Relaxed structures: I4/mcm Hf2Ge(211) on P-6m2 WC(10-10)

2 cells of Hf2Ge(211) on 10 of WC(10-10), with [01-1] along [1-21-3]; the film is strained by −3.6% and −3.7% in the plane and +2.2% along its normal. The learned potential PET-MAD placed the film on the substrate, for up to three pairs of terminations. DFT then relaxed up to 6 Å on each side of the interface, with the rest of the substrate held and the rest of the film rigid, and the same atoms of each slab alone.

The interface (50 C, 20 Ge, 40 Hf and 50 W atoms), relaxed in r2SCAN+rVV10:
160
Lattice="-5.6658 5.8098 0 -8.4986 -5.8098 0 0 0 38.4" pbc="T T F"
W -8.501 -2.905 7.091
W -5.668 -2.905 7.091
W -11.334 0 7.091
W -8.501 0 7.091
W -5.668 0 7.091
W -2.835 0 7.091
W -0.002 0 7.091
W -8.501 2.905 7.091
W -5.668 2.905 7.091
W -2.835 2.905 7.091
C -7.086 -4.358 7.817
C -9.918 -1.453 7.817
C -7.086 -1.453 7.817
C -4.253 -1.453 7.817
C -9.918 1.452 7.817
C -7.086 1.452 7.817
C -4.253 1.452 7.817
C -1.42 1.452 7.817
C -7.086 4.357 7.817
C -4.253 4.357 7.817
W -8.5 -4.357 9.522
W -11.333 -1.452 9.522
W -8.5 -1.452 9.522
W -5.667 -1.452 9.522
W -2.834 -1.452 9.522
W -11.333 1.452 9.522
W -8.5 1.452 9.522
W -5.667 1.452 9.522
W -2.834 1.452 9.522
W -5.667 4.357 9.522
C -9.92 -2.905 10.378
C -7.087 -2.905 10.378
C -4.254 -2.905 10.378
C -12.753 0 10.378
C -9.92 0 10.378
C -7.087 0 10.378
C -4.254 0 10.378
C -1.421 0 10.378
C -7.087 2.905 10.378
C -4.254 2.905 10.378
W -8.499 -2.905 12.052
W -5.666 -2.905 12.052
W -11.331 0 12.052
W -8.499 0 12.052
W -5.666 0 12.052
W -2.833 0 12.052
W 0 0 12.052
W -8.499 2.905 12.052
W -5.666 2.905 12.052
W -2.833 2.905 12.052
C -7.082 -4.357 12.891
C -9.915 -1.452 12.891
C -7.082 -1.453 12.891
C -4.249 -1.452 12.891
C -9.915 1.452 12.891
C -7.082 1.452 12.891
C -4.249 1.452 12.891
C -1.416 1.452 12.891
C -7.082 4.357 12.891
C -4.249 4.357 12.891
W -8.499 -4.358 14.568
W -11.334 -1.466 14.559
W -8.496 -1.457 14.563
W -5.665 -1.45 14.567
W -2.83 -1.448 14.569
W -11.331 1.45 14.551
W -8.494 1.452 14.563
W -5.665 1.452 14.578
W -2.832 1.455 14.577
W -5.668 4.353 14.572
C -9.912 -2.908 15.413
C -7.075 -2.915 15.392
C -12.754 -0.003 15.388
C -9.914 0 15.371
C -7.077 0.01 15.409
C -4.244 0.008 15.409
C -1.415 0.007 15.417
C -9.911 2.902 15.39
C -7.077 2.896 15.431
C -4.264 2.896 15.424
W -5.657 -2.897 17.047
W -11.322 -0.028 17.013
W -11.325 -2.867 17.116
W -8.484 -2.877 17.097
W -14.155 0.001 17.095
W -8.508 -0.003 17.076
W -5.66 0.003 17.118
W -2.83 0.023 17.101
W -8.526 2.901 17.078
W -5.665 2.883 17.119
C -7.054 -1.461 17.671
C -4.243 -1.449 17.716
C -4.287 4.365 17.741
C -9.902 -1.436 17.783
C -9.918 1.447 17.817
C -7.101 4.374 17.77
C -7.036 -4.389 17.858
C -9.874 -4.301 18.03
C -4.282 1.438 18.018
C -7.123 1.341 18.122
Ge -11.504 0.584 19.484
Ge -7.156 3.364 19.475
Hf -7.21 -1.089 19.714
Hf -2.856 1.627 19.716
Hf -8.227 -4.18 19.788
Hf -3.893 -1.205 19.819
Hf -8.955 1.451 19.857
Hf -4.643 4.293 19.892
Hf -9.961 -1.605 19.975
Hf -5.657 1.297 20.164
Ge -5.653 -3.089 20.686
Ge -1.32 -0.293 20.762
Ge -9.896 -3.774 21.971
Ge -5.657 -0.88 21.977
Hf -11.41 0.414 22.171
Hf -7.156 3.305 22.235
Hf -8.094 0.286 22.457
Hf -3.835 3.165 22.477
Hf -7.497 -2.775 22.697
Hf -3.248 0.113 22.684
Hf -9.83 2.879 23.043
Hf -14.053 -0.009 23.088
Ge -9.91 -1.595 23.222
Ge -5.657 1.297 23.233
Ge -9.911 0.605 24.561
Ge -5.662 3.51 24.561
Hf -9.992 -3.883 24.798
Hf -5.743 -0.978 24.798
Hf -6.649 -4.029 25.128
Hf -2.4 -1.124 25.128
Hf -11.741 -1.269 25.317
Hf -7.492 1.636 25.317
Hf -8.4 -1.411 25.649
Hf -4.151 1.494 25.649
Ge -9.896 2.815 25.883
Ge -5.646 5.72 25.883
Ge -8.503 -3.692 27.169
Ge -4.254 -0.787 27.169
Hf -9.991 0.542 27.442
Hf -5.741 3.447 27.442
Hf -10.915 -2.517 27.772
Hf -6.666 0.388 27.772
Hf -6.08 -2.67 27.93
Hf -1.831 0.235 27.93
Hf -12.637 0.084 28.27
Hf -8.388 2.989 28.27
Ge -8.49 -1.484 28.479
Ge -4.241 1.421 28.479
Ge -8.505 0.751 29.922
Ge -4.255 3.656 29.922
Hf -8.541 -3.808 30.008
Hf -4.291 -0.903 30.008
Hf -10.907 1.896 30.355
Hf -6.657 4.801 30.355
Hf -10.308 -1.227 30.533
Hf -6.059 1.678 30.533
Hf -6.995 -1.387 30.782
Hf -2.746 1.518 30.782
Ge -12.694 0.091 31.31
Ge -8.445 2.996 31.31

The strained slab of I4/mcm Hf2Ge(211) alone (20 Ge and 40 Hf atoms), relaxed in r2SCAN+rVV10:
60
Lattice="-5.6658 5.8098 0 -8.4986 -5.8098 0 0 0 25.6" pbc="T T F"
Ge -11.363 0.345 6.71
Ge -7.114 3.25 6.71
Hf -7.139 -0.989 7.258
Hf -2.89 1.917 7.258
Hf -8.075 -4.108 7.484
Hf -3.826 -1.203 7.484
Hf -8.92 1.485 7.64
Hf -4.671 4.39 7.641
Hf -9.842 -1.517 8.027
Hf -5.593 1.388 8.027
Ge -5.628 -3.154 8.106
Ge -1.379 -0.249 8.106
Ge -9.884 -3.828 9.539
Ge -5.635 -0.923 9.539
Hf -11.404 0.426 9.735
Hf -7.154 3.33 9.736
Hf -8.055 0.248 10.095
Hf -3.806 3.152 10.095
Hf -7.47 -2.777 10.241
Hf -3.221 0.128 10.241
Hf -14.046 -0.039 10.576
Hf -9.797 2.867 10.576
Ge -9.889 -1.617 10.849
Ge -5.64 1.288 10.849
Ge -9.903 0.596 12.137
Ge -5.654 3.5 12.137
Hf -9.984 -3.893 12.374
Hf -5.735 -0.988 12.374
Hf -6.641 -4.038 12.704
Hf -2.392 -1.133 12.704
Hf -11.732 -1.278 12.892
Hf -7.483 1.626 12.892
Hf -8.392 -1.421 13.224
Hf -4.142 1.484 13.224
Ge -9.887 2.806 13.458
Ge -5.638 5.711 13.458
Ge -8.495 -3.701 14.745
Ge -4.245 -0.797 14.745
Hf -9.982 0.532 15.018
Hf -5.733 3.437 15.018
Hf -10.907 -2.527 15.348
Hf -6.658 0.378 15.348
Hf -6.072 -2.679 15.506
Hf -1.823 0.226 15.506
Hf -12.629 0.075 15.846
Hf -8.38 2.98 15.846
Ge -8.482 -1.494 16.055
Ge -4.232 1.411 16.055
Ge -8.496 0.741 17.498
Ge -4.247 3.646 17.498
Hf -8.532 -3.817 17.584
Hf -4.283 -0.912 17.584
Hf -10.898 1.886 17.931
Hf -6.649 4.791 17.931
Hf -10.3 -1.236 18.109
Hf -6.051 1.669 18.109
Hf -6.987 -1.396 18.357
Hf -2.738 1.509 18.357
Ge -12.686 0.082 18.886
Ge -8.436 2.987 18.886
